Relaxed surfaces of Y2IrAg (Fm-3m)

Miller indices refer to the conventional cell with roughly a = 7.0 Å. A slab's termination, or an adsorbate's site, needn't be the most stable one. Unless it was free, the lattice is the bulk crystal's, which may come from another functional.

A (110) slab (3 Ag, 3 Ir and 6 Y atoms), relaxed in RPBE:
12
Lattice="5.0244 0 0 0 7.1056 0 0 0 20.3244" pbc="T T F"
Ag 0 3.553 7.539
Y 2.512 1.719 7.678
Y 2.512 5.387 7.678
Ir 0 0 7.965
Ag 2.512 0 10.162
Y 0 1.792 10.162
Ir 2.512 3.553 10.162
Y 0 5.314 10.162
Ir 0 0 12.36
Y 2.512 1.719 12.646
Y 2.512 5.387 12.646
Ag 0 3.553 12.785

A (110) slab with H added as an adsorbate (3 Ag, 1 H, 3 Ir and 6 Y atoms), relaxed in RPBE with the first 8 atoms held:
13
Lattice="5.0244 0 0 0 7.1056 0 0 0 20.3244" pbc="T T F"
Ag 0 3.553 6.289
Y 2.512 1.719 6.428
Y 2.512 5.387 6.428
Ir 0 0 6.715
Ag 2.512 0 8.912
Y 0 1.792 8.912
Ir 2.512 3.553 8.912
Y 0 5.314 8.912
Ir 0.196 0 11.155
Y 2.505 1.72 11.408
Y 2.505 5.386 11.408
Ag 0.019 3.553 11.499
H 3.978 0 12.338

A (110) slab with H added as an adsorbate (3 Ag, 1 H, 3 Ir and 6 Y atoms), relaxed in RPBE with the first 8 atoms held:
13
Lattice="5.0244 0 0 0 7.1056 0 0 0 20.3244" pbc="T T F"
Ag 0 3.553 6.289
Y 2.512 1.719 6.428
Y 2.512 5.387 6.428
Ir 0 0 6.715
Ag 2.512 0 8.912
Y 0 1.792 8.912
Ir 2.512 3.553 8.912
Y 0 5.314 8.912
Ir 0 0.001 11.105
Y 2.502 1.77 11.402
Y 2.502 5.332 11.401
Ag 0.014 3.55 11.659
H 2.037 3.551 12.629

A (110) slab with H added as an adsorbate (3 Ag, 1 H, 3 Ir and 6 Y atoms), relaxed in RPBE with the first 8 atoms held:
13
Lattice="5.0244 0 0 0 7.1056 0 0 0 20.3244" pbc="T T F"
Ag 0 3.553 6.289
Y 2.512 1.719 6.428
Y 2.512 5.387 6.428
Ir 0 0 6.715
Ag 2.512 0 8.912
Y 0 1.792 8.912
Ir 2.512 3.553 8.912
Y 0 5.314 8.912
Ir 0 0 11.251
Y 2.512 1.705 11.427
Y 2.512 5.401 11.427
Ag 0 3.553 11.494
H 0 0 12.891
